Relaxed surfaces of Ru3Si3Y2 (Pmmn)

Miller indices refer to the conventional cell with roughly a = 4.1 Å, b = 4.2 Å, c = 16.7 Å. A slab's termination, or an adsorbate's site, needn't be the most stable one. Unless it was free, the lattice is the bulk crystal's, which may come from another functional.

A (113) slab (24 Ru, 24 Si and 16 Y atoms), relaxed in r2SCAN with the first 32 atoms held:
64
Lattice="5.923 0 0 -2.8136 18.4712 0 0 0 24.6018" pbc="T T F"
Si 0.074 17.322 10.246
Ru 1.481 8.147 10.279
Si 1.431 2.589 10.608
Ru 0.025 11.819 10.605
Y 3.035 18.327 10.797
Y 4.442 9.214 10.864
Si -0.025 6.423 11.022
Si 2.937 6.352 10.983
Ru -1.431 15.639 11.011
Ru 1.53 15.607 10.994
Y 4.393 3.561 11.141
Y 2.986 12.919 11.208
Ru 2.888 0.956 11.401
Si 1.481 10.186 11.398
Ru 1.431 4.628 11.726
Si 0.025 13.924 11.759
Si 2.986 15.898 12.842
Ru 4.393 6.723 12.875
Si 4.344 1.165 13.204
Ru 2.937 10.395 13.201
Y 0.025 16.903 13.393
Y 1.431 7.79 13.461
Si -0.074 4.928 13.579
Si 2.888 4.999 13.619
Ru -1.481 14.183 13.59
Ru 1.481 14.215 13.608
Y 1.382 2.137 13.737
Y -0.025 11.495 13.805
Si 4.393 8.762 13.994
Ru 2.986 18.003 13.997
Ru 4.344 3.204 14.323
Si 2.937 12.5 14.356
Si -0.008 0.141 7.867
Si 2.294 7.658 7.924
Si 4.368 4.103 8.227
Ru 4.026 9.202 8.175
Ru 2.974 13.146 8.202
Y 1.388 10.645 8.401
Ru -1.304 16.91 8.392
Ru 1.488 16.965 8.414
Y 2.962 1.2 8.453
Si -0.075 7.782 8.492
Y 1.265 4.948 8.671
Y 0.016 14.207 8.742
Ru -0.066 2.346 8.758
Si -1.567 11.441 8.827
Ru 4.035 6.315 8.897
Si 3.019 15.297 9.147
Si -0.008 14.525 15.455
Ru 1.789 5.035 15.705
Ru -0.033 9.004 15.844
Si -1.345 18.381 15.775
Y 4.559 6.403 15.931
Y 2.995 15.615 15.86
Si -0.023 3.569 16.11
Y 2.862 10.151 16.149
Y 4.437 0.706 16.201
Ru -1.608 12.912 16.21
Ru 1.523 12.857 16.187
Ru 1.799 2.149 16.427
Si 1.456 7.248 16.375
Ru 0.037 16.676 16.399
Si 3.531 3.693 16.678
Si -0.09 11.21 16.735

A (103) slab (24 Ru, 24 Si and 16 Y atoms), relaxed in r2SCAN with the first 24 atoms held:
64
Lattice="4.1532 0 0 0 20.5614 0 0 0 28.4521" pbc="T T F"
Ru 3.115 8.026 11.952
Si 3.115 18.312 11.956
Y 3.115 15.195 12.198
Y 3.115 5.025 12.284
Si 3.115 1.792 12.437
Ru 3.115 12.091 12.451
Ru 1.038 2.765 13.198
Si 1.038 12.992 13.156
Si 3.115 9.917 13.431
Ru 3.115 20.144 13.389
Si 1.038 0.556 14.15
Ru 1.038 10.818 14.136
Y 1.038 17.885 14.302
Y 1.038 7.714 14.388
Si 1.038 4.597 14.631
Ru 1.038 14.883 14.635
Ru 3.115 5.425 15.278
Si 3.115 15.711 15.282
Y 3.115 12.593 15.524
Y 3.115 2.423 15.611
Ru 3.115 9.489 15.777
Si 3.115 19.752 15.763
Ru 1.038 0.163 16.524
Si 1.038 10.39 16.482
Y 1.038 2.344 8.017
Y 1.038 12.805 7.98
Si 1.038 9.757 8.058
Ru 1.038 19.953 8.353
Ru 3.115 10.736 8.472
Si 3.115 4.721 8.669
Si 3.115 0.382 8.768
Y 3.115 7.693 9.08
Ru 3.115 14.596 9.126
Y 3.115 17.758 9.051
Ru 1.038 5.059 9.68
Si 1.038 15.577 9.783
Ru 3.115 2.61 9.894
Si 3.115 12.421 10.135
Ru 1.038 13.403 10.813
Y 1.038 0.066 11
Si 1.038 3.121 10.96
Ru 1.038 17.62 11.048
Si 1.038 7.029 11.137
Y 1.038 10.229 11.068
Ru 3.115 17.578 16.699
Si 3.115 7.305 16.752
Ru 1.038 8.243 17.495
Y 1.038 15.248 17.607
Si 1.038 18.407 17.613
Y 1.038 5.061 17.742
Si 1.038 1.985 17.956
Ru 1.038 12.212 18.091
Ru 3.115 2.801 18.629
Y 3.115 9.991 18.708
Si 3.115 13.075 18.672
Y 3.115 20.326 18.773
Ru 3.115 6.896 19.078
Si 3.115 17.21 19.07
Si 1.038 7.664 19.792
Ru 1.038 18.213 19.938
Si 3.115 4.693 19.984
Ru 3.115 15.009 19.988
Si 1.038 15.983 20.504
Ru 1.038 5.519 20.59

A (101) slab (18 Ru, 18 Si and 12 Y atoms), relaxed in r2SCAN with the first 16 atoms held:
48
Lattice="4.1532 0 0 0 16.7364 0 0 0 26.7325" pbc="T T F"
Y 1.038 3.637 11.736
Y 1.038 12.141 11.772
Si 3.115 5.931 12.334
Ru 3.115 14.321 12.34
Ru 1.038 7.127 12.646
Si 1.038 15.428 12.629
Ru 1.038 1.015 13.235
Si 1.038 9.377 13.233
Si 3.115 2.032 13.5
Ru 3.115 10.394 13.498
Ru 3.115 4.282 14.086
Si 3.115 12.717 14.104
Si 1.038 5.477 14.398
Ru 1.038 13.824 14.392
Y 3.115 7.771 14.996
Y 3.115 16.004 14.961
Y 1.038 13.232 7.963
Y 1.038 4.782 8.07
Si 3.115 7.058 8.238
Ru 3.115 15.339 8.323
Ru 1.038 8.187 8.488
Si 1.038 16.423 8.561
Ru 1.038 1.992 9.124
Si 1.038 10.44 9.096
Ru 3.115 11.463 9.189
Si 3.115 3.051 9.406
Ru 3.115 5.355 10.023
Si 3.115 13.69 10.057
Si 1.038 6.682 10.293
Ru 1.038 14.849 10.332
Y 3.115 8.892 10.838
Y 3.115 0.362 10.872
Y 1.038 2.516 15.895
Y 1.038 11.047 15.86
Si 3.115 4.727 16.439
Ru 3.115 13.296 16.401
Ru 1.038 6.054 16.709
Si 1.038 14.455 16.676
Si 1.038 8.357 17.326
Ru 1.038 16.682 17.544
Si 3.115 0.969 17.636
Ru 3.115 9.416 17.608
Ru 3.115 3.221 18.245
Si 3.115 11.722 18.172
Ru 1.038 12.806 18.409
Si 1.038 4.35 18.494
Y 3.115 6.626 18.663
Y 3.115 14.913 18.77

A (001) slab (12 Ru, 12 Si and 8 Y atoms), relaxed in r2SCAN with the first 16 atoms held:
32
Lattice="4.1532 0 0 0 8.4458 0 0 0 31.4949" pbc="T T F"
Si 1.038 3.167 12.21
Si 1.038 7.39 12.21
Ru 1.038 1.056 13.318
Ru 1.038 5.279 13.318
Ru 3.115 3.167 13.354
Ru 3.115 7.39 13.354
Si 3.115 1.056 14.462
Si 3.115 5.279 14.462
Y 1.038 3.167 15.608
Y 1.038 7.39 15.608
Ru 3.115 1.056 16.863
Ru 3.115 5.279 16.863
Si 1.038 1.056 17.914
Si 1.038 5.279 17.914
Y 3.115 3.167 19.022
Y 3.115 7.39 19.022
Y 1.038 1.056 8.21
Si 3.115 3.136 8.787
Si 3.115 7.421 8.787
Ru 1.038 3.373 9.797
Ru 1.038 7.184 9.797
Y 3.115 5.279 11.041
Y 3.115 1.056 11.143
Ru 1.038 5.279 20.199
Ru 1.038 1.056 20.287
Si 1.038 3.212 21.415
Si 3.115 5.279 21.425
Si 1.038 7.345 21.415
Si 3.115 1.056 21.509
Ru 3.115 3.181 22.648
Ru 3.115 7.376 22.648
Y 1.038 5.279 23.51

A (001) slab (6 Ru, 6 Si and 4 Y atoms), relaxed in r2SCAN with the first 7 atoms held:
16
Lattice="4.1532 0 0 0 4.2229 0 0 0 30.2397" pbc="T T F"
Y 1.038 3.167 12.193
Ru 3.115 1.056 13.448
Si 1.038 1.056 14.499
Y 3.115 3.167 15.608
Ru 1.038 1.056 16.825
Si 1.038 3.167 17.978
Si 3.115 1.056 18.06
Y 3.115 1.056 7.871
Si 1.038 3.167 8.677
Ru 1.038 1.056 9.842
Ru 3.115 3.167 9.876
Si 3.115 1.056 11.05
Ru 3.115 3.167 19.148
Y 1.038 1.056 20.607
Si 3.115 3.167 21.496
Ru 1.038 3.167 22.528

A (112) slab (24 Ru, 24 Si and 16 Y atoms), relaxed in r2SCAN with the first 24 atoms held:
64
Lattice="5.923 0 0 0.0986 17.2437 0 0 0 26.4518" pbc="T T F"
Y 5.849 15.818 11.225
Ru 1.333 3.432 11.425
Ru 2.888 16.997 11.656
Ru 1.382 13.193 11.842
Ru 4.344 13.159 11.829
Ru 2.838 9.355 12.015
Ru 4.294 5.676 12.246
Y 5.8 10.534 12.446
Y 1.333 6.819 12.664
Si 2.838 11.61 12.839
Si 4.294 7.86 13.044
Si 5.751 4.007 13.212
Si 2.789 4.084 13.24
Si 4.245 0.231 13.408
Si 5.8 13.725 13.613
Y 1.284 1.272 13.788
Y 2.838 14.801 14.006
Ru 4.245 2.415 14.206
Ru 5.8 15.98 14.437
Ru 1.333 12.142 14.61
Ru 4.294 12.176 14.623
Ru 5.751 8.338 14.796
Ru 1.284 4.659 15.027
Y 2.789 9.517 15.227
Si 4.519 2.334 7.996
Si 0.059 5.998 8.063
Si 5.916 15.58 8.27
Y 1.389 3.283 8.456
Ru 4.247 4.569 8.472
Y 3.025 16.795 8.701
Ru 5.891 0.64 8.764
Ru 1.531 14.016 9.061
Ru 4.297 14.067 9.085
Ru 5.962 10.393 9.197
Ru 1.56 6.588 9.666
Y 2.9 11.424 9.809
Y 4.451 7.886 9.968
Si 5.854 12.541 10.068
Si 1.359 8.865 10.248
Si 3.026 4.912 10.423
Si 5.71 5.053 10.411
Si 1.286 1.237 10.604
Si 2.875 14.752 10.842
Y 4.351 2.283 10.988
Y 4.188 5.808 15.464
Si 5.763 10.582 15.61
Si 1.33 6.854 15.848
Si 2.829 3.038 16.041
Si 5.513 3.179 16.029
Si 1.356 16.469 16.204
Si 2.784 12.794 16.384
Y 4.089 0.205 16.484
Y 5.738 13.911 16.643
Ru 1.056 1.503 16.786
Ru 2.676 14.942 17.255
Ru 1.184 11.319 17.391
Ru 4.341 11.267 17.367
Ru 2.648 7.451 17.688
Y 5.613 8.54 17.751
Ru 4.292 3.522 17.98
Y 1.227 4.808 17.996
Si 2.722 9.755 18.181
Si 2.557 2.093 18.389
Si 4.021 5.757 18.456

A (203) slab (36 Ru, 36 Si and 24 Y atoms), relaxed in r2SCAN with the first 41 atoms held:
96
Lattice="4.1532 0 0 0 34.7792 0 0 0 28.9238" pbc="T T F"
Si 3.115 29.5 12
Si 3.115 0.802 12.111
Y 3.115 24.484 12.305
Ru 3.115 13.143 12.404
Ru 1.038 30.566 12.417
Y 1.038 19.224 12.515
Si 1.038 8.127 12.709
Si 1.038 14.208 12.82
Ru 3.115 2.968 12.958
Ru 3.115 9.106 13.092
Y 3.115 32.664 13.238
Si 1.038 4.118 13.408
Si 3.115 21.432 13.379
Y 1.038 27.664 13.549
Ru 1.038 16.444 13.695
Ru 1.038 22.582 13.828
Si 3.115 11.342 13.966
Si 3.115 17.422 14.078
Y 3.115 6.326 14.272
Ru 1.038 12.407 14.383
Ru 3.115 29.763 14.37
Y 1.038 1.065 14.481
Si 1.038 24.748 14.676
Si 1.038 30.828 14.787
Ru 3.115 19.588 14.925
Ru 3.115 25.726 15.058
Y 3.115 14.506 15.204
Si 3.115 3.273 15.345
Si 1.038 20.738 15.375
Y 1.038 9.506 15.516
Ru 1.038 33.064 15.661
Ru 1.038 4.423 15.795
Si 3.115 27.962 15.933
Si 3.115 34.043 16.044
Y 3.115 22.946 16.238
Ru 3.115 11.604 16.336
Ru 1.038 29.028 16.35
Y 1.038 17.686 16.448
Si 1.038 6.589 16.642
Si 1.038 12.67 16.753
Ru 3.115 1.429 16.891
Y 1.038 12.449 7.979
Ru 3.115 14.595 8.534
Si 1.038 9.561 8.809
Si 1.038 15.645 8.887
Y 1.038 20.782 9.016
Ru 3.115 10.554 9.059
Si 3.115 23.036 9.489
Ru 1.038 17.876 9.715
Ru 1.038 24.132 9.848
Y 1.038 29.198 9.895
Si 3.115 12.76 10.062
Si 3.115 18.894 10.125
Y 3.115 7.883 10.485
Ru 1.038 13.892 10.474
Ru 3.115 31.308 10.475
Si 1.038 26.293 10.73
Si 1.038 32.347 10.836
Y 1.038 2.635 10.912
Ru 3.115 21.111 11.013
Ru 3.115 27.322 10.952
Si 3.115 4.867 11.262
Y 3.115 16.059 11.264
Si 1.038 22.402 11.442
Y 1.038 11.001 11.569
Ru 1.038 5.898 11.749
Ru 1.038 34.547 11.699
Ru 3.115 7.628 17.036
Y 3.115 31.195 17.2
Si 3.115 19.772 17.31
Si 1.038 2.514 17.494
Y 1.038 26.116 17.487
Ru 1.038 21.065 17.742
Ru 1.038 14.846 17.802
Si 3.115 9.818 17.915
Y 3.115 4.737 18.023
Si 3.115 15.875 18.028
Ru 1.038 10.858 18.271
Ru 3.115 28.315 18.283
Y 1.038 34.294 18.399
Si 1.038 23.287 18.626
Si 1.038 29.442 18.685
Y 3.115 12.964 18.864
Ru 3.115 18.041 18.904
Ru 3.115 24.311 19.038
Si 3.115 1.863 19.255
Si 1.038 19.139 19.261
Y 3.115 21.403 19.734
Ru 1.038 3.092 19.759
Ru 1.038 31.579 19.804
Si 3.115 26.548 19.858
Si 3.115 32.585 20.05
Ru 1.038 27.606 20.221
Ru 3.115 0.025 20.76
Y 3.115 29.66 20.814
Si 1.038 1.123 20.939

A (201) slab (30 Ru, 30 Si and 20 Y atoms), relaxed in r2SCAN with the first 30 atoms held:
80
Lattice="4.1532 0 0 0 32.6639 0 0 0 26.356" pbc="T T F"
Ru 1.038 24.863 11.239
Y 3.115 9.738 11.396
Si 1.038 27.169 11.539
Ru 3.115 28.211 11.675
Y 1.038 13.124 11.837
Si 3.115 30.592 11.986
Ru 3.115 15.359 12.129
Ru 1.038 31.726 12.133
Si 1.038 16.493 12.277
Y 3.115 1.297 12.425
Ru 1.038 18.874 12.587
Si 3.115 19.916 12.723
Y 1.038 4.683 12.866
Ru 3.115 22.222 13.024
Si 3.115 7.034 13.173
Si 1.038 23.446 13.183
Ru 1.038 8.258 13.332
Y 3.115 25.797 13.49
Si 1.038 10.564 13.633
Ru 3.115 11.606 13.769
Y 1.038 29.183 13.931
Si 3.115 13.987 14.079
Ru 1.038 15.121 14.227
Ru 3.115 31.418 14.223
Si 1.038 32.552 14.37
Y 3.115 17.356 14.519
Ru 1.038 2.269 14.681
Si 3.115 3.311 14.817
Y 1.038 20.742 14.96
Ru 3.115 5.617 15.117
Y 1.038 13.738 7.931
Ru 3.115 15.905 8.048
Si 1.038 17.024 8.159
Ru 1.038 19.357 8.344
Si 3.115 20.425 8.513
Ru 3.115 22.744 8.749
Si 3.115 7.666 9.028
Ru 1.038 8.811 9.038
Si 1.038 23.868 8.987
Y 1.038 5.348 9.098
Si 1.038 11.1 9.412
Ru 3.115 12.125 9.395
Y 3.115 26.093 9.641
Si 3.115 14.45 9.943
Y 1.038 29.802 10.049
Ru 1.038 15.617 10.086
Ru 3.115 31.988 10.079
Si 1.038 0.408 10.163
Y 3.115 17.947 10.261
Ru 1.038 2.738 10.492
Si 3.115 3.808 10.646
Y 1.038 21.234 10.676
Ru 3.115 6.172 10.959
Si 1.038 7.539 11.028
Si 3.115 23.5 10.987
Si 3.115 22.941 15.328
Si 1.038 6.98 15.369
Ru 1.038 24.308 15.397
Y 3.115 9.246 15.68
Si 1.038 26.672 15.71
Ru 3.115 27.742 15.864
Y 1.038 12.533 16.095
Si 3.115 30.072 16.193
Y 3.115 0.678 16.307
Ru 3.115 14.864 16.27
Ru 1.038 31.156 16.277
Si 1.038 16.03 16.413
Y 1.038 4.387 16.715
Si 3.115 19.38 16.944
Ru 1.038 18.355 16.961
Ru 3.115 21.669 17.318
Si 1.038 22.814 17.328
Y 3.115 25.132 17.258
Si 3.115 6.612 17.369
Ru 1.038 7.736 17.607
Si 1.038 10.055 17.843
Ru 3.115 11.124 18.012
Si 3.115 13.456 18.197
Ru 1.038 14.575 18.308
Y 3.115 16.742 18.425

A (103) slab (24 Ru, 24 Si and 16 Y atoms), relaxed in r2SCAN with the first 32 atoms held:
64
Lattice="4.1532 0 0 0 20.5614 0 0 0 29.7406" pbc="T T F"
Ru 3.115 5.425 11.866
Si 3.115 15.711 11.87
Y 3.115 12.593 12.112
Y 3.115 2.423 12.198
Ru 3.115 9.489 12.365
Si 3.115 19.752 12.351
Ru 1.038 0.163 13.112
Si 1.038 10.39 13.069
Si 3.115 7.315 13.345
Ru 3.115 17.542 13.303
Ru 1.038 8.217 14.05
Si 1.038 18.515 14.064
Y 1.038 15.283 14.216
Y 1.038 5.112 14.302
Si 1.038 1.995 14.544
Ru 1.038 12.281 14.549
Ru 3.115 2.823 15.192
Si 3.115 13.109 15.196
Y 3.115 9.991 15.438
Y 3.115 20.382 15.524
Ru 3.115 6.887 15.691
Si 3.115 17.15 15.677
Si 1.038 7.788 16.396
Ru 1.038 18.123 16.438
Ru 3.115 14.94 16.629
Si 3.115 4.714 16.671
Ru 1.038 5.615 17.376
Si 1.038 15.913 17.39
Y 1.038 12.681 17.542
Y 1.038 2.51 17.628
Ru 1.038 9.679 17.875
Si 1.038 19.954 17.871
Si 1.038 7.081 7.924
Y 1.038 10.101 7.941
Ru 3.115 7.982 8.44
Y 3.115 4.997 9.031
Ru 3.115 12.02 9.103
Si 3.115 1.791 9.19
Ru 1.038 2.675 9.736
Si 1.038 12.934 9.739
Si 3.115 9.815 10.02
Ru 3.115 20.129 9.956
Ru 1.038 10.777 10.739
Si 1.038 0.48 10.779
Y 1.038 7.669 10.96
Y 1.038 17.912 11.036
Si 1.038 4.527 11.181
Ru 1.038 14.832 11.18
Ru 3.115 0.272 18.56
Si 3.115 10.576 18.56
Y 3.115 17.753 18.705
Y 3.115 7.434 18.78
Ru 3.115 4.327 19.002
Si 3.115 14.623 18.961
Si 1.038 5.288 19.72
Ru 1.038 15.536 19.785
Si 3.115 2.169 20.001
Ru 3.115 12.429 20.005
Ru 1.038 3.084 20.637
Si 1.038 13.312 20.551
Y 1.038 10.107 20.71
Ru 1.038 7.121 21.301
Y 3.115 5.003 21.8
Si 3.115 8.022 21.816

A (112) slab (24 Ru, 24 Si and 16 Y atoms), relaxed in r2SCAN with the first 25 atoms held:
64
Lattice="5.923 0 0 0.0986 17.2437 0 0 0 26.2509" pbc="T T F"
Y 5.898 12.568 11.048
Y 1.431 8.853 11.265
Si 2.937 13.644 11.441
Si 4.393 9.894 11.646
Si 5.849 6.041 11.814
Si 2.888 6.118 11.842
Si 4.344 2.265 12.009
Si 5.898 15.759 12.214
Y 1.382 3.306 12.39
Y 2.937 16.835 12.608
Ru 4.344 4.449 12.808
Ru 5.8 0.77 13.039
Ru 1.431 14.176 13.212
Ru 4.393 14.21 13.224
Ru 5.849 10.372 13.397
Ru 1.382 6.693 13.628
Y 2.888 11.551 13.829
Y 4.344 7.836 14.046
Si 5.849 12.627 14.222
Si 1.382 8.877 14.427
Si 2.838 5.024 14.595
Si 5.8 5.101 14.623
Si 1.333 1.248 14.79
Si 2.888 14.742 14.995
Y 4.294 2.289 15.171
Ru 1.438 16.121 7.771
Ru 4.403 16.122 7.763
Ru 1.577 8.944 7.895
Ru 5.685 12.31 8.287
Y 2.86 13.769 8.251
Y 4.438 9.874 8.608
Si 5.874 14.621 8.697
Si 0.198 7.399 8.821
Si 1.53 10.996 8.878
Si 2.736 7.317 9.128
Si 1.384 3.357 9.358
Si 2.929 16.818 9.402
Y 5.786 0.542 9.636
Y 4.253 4.367 9.749
Ru 1.257 5.615 9.919
Ru 2.855 1.803 10.265
Ru 3.112 11.499 10.513
Ru 1.462 15.247 10.478
Ru 4.399 15.233 10.472
Ru 4.564 7.657 10.606
Y 5.699 15.929 15.178
Ru 1.174 3.487 15.822
Ru 4.338 13.118 16.048
Ru 2.637 16.852 16.047
Ru 1.36 13.246 16.096
Ru 2.804 9.311 16.273
Y 5.785 10.556 16.426
Ru 4.489 5.534 16.521
Y 1.478 6.793 16.697
Si 2.765 11.554 16.854
Si 4.334 7.782 17.108
Si 2.999 3.856 17.291
Si 4.3 0.171 17.512
Si 5.543 3.754 17.6
Si 5.764 13.781 17.777
Ru 0.34 16.005 17.786
Y 1.317 1.348 17.888
Y 2.93 14.772 18.049
Ru 4.15 2.219 18.52
